Relaxed surfaces of TeAs7V8Si8 (P4mm)

Miller indices refer to the conventional cell with roughly a = 6.8 Å, c = 7.5 Å. A slab's termination, or an adsorbate's site, needn't be the most stable one. Unless it was free, the lattice is the bulk crystal's, which may come from another functional.

A (001) slab (14 As, 16 Si, 2 Te and 16 V atoms), relaxed in RPBE with the first 24 atoms held:
48
Lattice="6.9014 0 0 0 6.9014 0 0 0 27.9888" pbc="T T F"
Te 0 0 5.72
As 3.451 0 6.149
As 0 3.451 6.149
As 3.451 3.451 6.097
V 1.758 1.758 7.102
V 5.143 1.758 7.102
V 1.758 5.143 7.102
V 5.143 5.143 7.102
Si 1.729 0 8.959
Si 5.172 0 8.959
Si 0 1.729 8.959
Si 3.451 1.725 8.982
Si 1.725 3.451 8.982
Si 5.176 3.451 8.982
Si 0 5.172 8.959
Si 3.451 5.176 8.982
V 0 0 10.853
V 3.451 0 10.886
V 0 3.451 10.886
V 3.451 3.451 10.876
As 1.751 1.751 11.863
As 5.151 1.751 11.863
As 1.751 5.151 11.863
As 5.151 5.151 11.863
Te 0 0 13.629
As 3.451 3.451 13.633
As 3.451 0 13.652
As 0 3.451 13.652
V 1.764 1.764 14.671
V 5.137 1.764 14.671
V 1.764 5.137 14.671
V 5.137 5.137 14.671
Si 1.734 0 16.575
Si 5.168 0 16.575
Si 0 1.734 16.575
Si 3.451 1.73 16.588
Si 1.73 3.451 16.588
Si 5.172 3.451 16.588
Si 0 5.168 16.575
Si 3.451 5.172 16.588
V 0 0 18.432
V 3.451 0 18.448
V 0 3.451 18.448
V 3.451 3.451 18.46
As 1.722 1.722 19.432
As 5.179 1.722 19.432
As 1.722 5.179 19.432
As 5.179 5.179 19.432

A (001) slab with H added as an adsorbate (14 As, 1 H, 16 Si, 2 Te and 16 V atoms), relaxed in RPBE with the first 24 atoms held:
49
Lattice="6.9014 0 0 0 6.9014 0 0 0 27.9888" pbc="T T F"
As 1.723 1.723 6.057
As 5.179 1.723 6.057
As 1.723 5.179 6.057
As 5.179 5.179 6.057
V 3.451 0 7.041
V 0 3.451 7.041
V 3.451 3.451 7.032
V 0 0 7.054
Si 1.733 0 8.912
Si 5.169 0 8.912
Si 0 1.733 8.912
Si 3.451 1.729 8.901
Si 1.729 3.451 8.901
Si 5.173 3.451 8.901
Si 0 5.169 8.912
Si 3.451 5.173 8.901
V 1.762 1.762 10.816
V 5.139 1.762 10.816
V 1.762 5.139 10.816
V 5.139 5.139 10.816
As 3.451 0 11.841
As 0 3.451 11.841
Te 0 0 11.863
As 3.451 3.451 11.859
As 1.75 1.75 13.628
As 5.152 1.75 13.628
As 1.75 5.152 13.628
As 5.152 5.152 13.628
V 0 0 14.631
V 3.451 0 14.597
V 0 3.451 14.604
V 3.451 3.451 14.609
Si 1.726 0 16.529
Si 5.175 0 16.529
Si 0 1.729 16.533
Si 3.451 1.728 16.507
Si 1.727 3.451 16.506
Si 5.175 3.451 16.506
Si 0 5.172 16.533
Si 3.451 5.173 16.507
V 1.747 1.772 18.391
V 5.154 1.772 18.391
V 1.747 5.129 18.391
V 5.154 5.129 18.391
As 3.451 0 19.368
As 0 3.451 19.383
As 3.451 3.451 19.436
Te 0 0 19.813
H 3.451 0 20.904

A (001) slab with H added as an adsorbate (14 As, 1 H, 16 Si, 2 Te and 16 V atoms), relaxed in RPBE with the first 24 atoms held:
49
Lattice="6.9014 0 0 0 6.9014 0 0 0 27.9888" pbc="T T F"
Te 0 0 5.72
As 3.451 0 6.149
As 0 3.451 6.149
As 3.451 3.451 6.097
V 1.758 1.758 7.102
V 5.143 1.758 7.102
V 1.758 5.143 7.102
V 5.143 5.143 7.102
Si 1.729 0 8.959
Si 5.172 0 8.959
Si 0 1.729 8.959
Si 3.451 1.725 8.982
Si 1.725 3.451 8.982
Si 5.176 3.451 8.982
Si 0 5.172 8.959
Si 3.451 5.176 8.982
V 0 0 10.853
V 3.451 0 10.886
V 0 3.451 10.886
V 3.451 3.451 10.876
As 1.751 1.751 11.863
As 5.151 1.751 11.863
As 1.751 5.151 11.863
As 5.151 5.151 11.863
As 3.452 0.001 13.646
As 0.001 3.452 13.645
As 3.451 3.451 13.625
Te 6.9 6.9 13.625
V 1.764 1.764 14.662
V 5.138 1.767 14.671
V 1.767 5.138 14.671
V 5.135 5.135 14.673
Si 5.168 0.002 16.569
Si 3.453 1.73 16.577
Si 6.899 1.734 16.566
Si 5.172 3.45 16.588
Si 1.73 3.453 16.577
Si 0.002 5.168 16.57
Si 3.45 5.172 16.588
Si 1.734 6.899 16.566
V 6.889 6.889 18.438
V 3.462 3.462 18.465
V 6.891 3.464 18.454
V 3.464 6.891 18.454
As 1.723 1.723 19.432
As 5.181 1.725 19.458
As 1.724 5.181 19.458
As 5.18 5.18 19.45
H 1.711 1.712 20.968

A (001) slab with OH added as an adsorbate (14 As, 1 H, 1 O, 16 Si, 2 Te and 16 V atoms), relaxed in RPBE with the first 24 atoms held:
50
Lattice="6.9014 0 0 0 6.9014 0 0 0 27.9888" pbc="T T F"
As 1.723 1.723 6.057
As 5.179 1.723 6.057
As 1.723 5.179 6.057
As 5.179 5.179 6.057
V 3.451 0 7.041
V 0 3.451 7.041
V 3.451 3.451 7.032
V 0 0 7.054
Si 1.733 0 8.912
Si 5.169 0 8.912
Si 0 1.733 8.912
Si 3.451 1.729 8.901
Si 1.729 3.451 8.901
Si 5.173 3.451 8.901
Si 0 5.169 8.912
Si 3.451 5.173 8.901
V 1.762 1.762 10.816
V 5.139 1.762 10.816
V 1.762 5.139 10.816
V 5.139 5.139 10.816
As 3.451 0 11.841
As 0 3.451 11.841
Te 0 0 11.863
As 3.451 3.451 11.859
As 1.749 1.749 13.629
As 5.152 1.75 13.628
As 1.749 5.152 13.629
As 5.152 5.152 13.628
V 3.451 0 14.607
V 6.9 0 14.633
V 3.451 3.451 14.608
V 6.9 3.451 14.598
Si 1.727 0 16.533
Si 5.173 0 16.535
Si 3.45 1.727 16.504
Si 6.901 1.729 16.529
Si 1.727 3.451 16.508
Si 5.173 3.451 16.508
Si 3.45 5.174 16.504
Si 6.901 5.173 16.529
V 1.775 1.745 18.388
V 5.125 1.748 18.392
V 1.775 5.156 18.388
V 5.125 5.154 18.392
As 0.003 3.451 19.319
As 3.45 0 19.39
As 3.446 3.451 19.447
Te 6.9 0 19.812
O 6.84 3.448 21.173
H 0.857 3.455 21.5

A (001) slab with OH added as an adsorbate (14 As, 1 H, 1 O, 16 Si, 2 Te and 16 V atoms), relaxed in RPBE with the first 24 atoms held:
50
Lattice="6.9014 0 0 0 6.9014 0 0 0 27.9888" pbc="T T F"
Te 0 0 5.72
As 3.451 0 6.149
As 0 3.451 6.149
As 3.451 3.451 6.097
V 1.758 1.758 7.102
V 5.143 1.758 7.102
V 1.758 5.143 7.102
V 5.143 5.143 7.102
Si 1.729 0 8.959
Si 5.172 0 8.959
Si 0 1.729 8.959
Si 3.451 1.725 8.982
Si 1.725 3.451 8.982
Si 5.176 3.451 8.982
Si 0 5.172 8.959
Si 3.451 5.176 8.982
V 0 0 10.853
V 3.451 0 10.886
V 0 3.451 10.886
V 3.451 3.451 10.876
As 1.751 1.751 11.863
As 5.151 1.751 11.863
As 1.751 5.151 11.863
As 5.151 5.151 11.863
Te 0.001 0 13.624
As 3.451 0 13.647
As 0.001 3.451 13.646
As 3.452 3.452 13.628
V 1.765 1.765 14.662
V 5.138 1.764 14.67
V 1.763 5.137 14.673
V 5.139 5.138 14.676
Si 1.733 0 16.568
Si 5.168 0.003 16.571
Si 3.453 1.73 16.58
Si 6.899 1.733 16.567
Si 5.172 3.449 16.585
Si 1.729 3.451 16.582
Si 0.003 5.168 16.575
Si 3.449 5.172 16.587
V 6.887 6.891 18.441
V 3.467 3.463 18.462
V 6.886 3.462 18.456
V 3.467 6.89 18.451
As 1.725 1.723 19.387
As 5.174 1.724 19.489
As 1.724 5.179 19.47
As 5.179 5.181 19.459
O 1.644 1.714 21.234
H 2.558 1.705 21.573
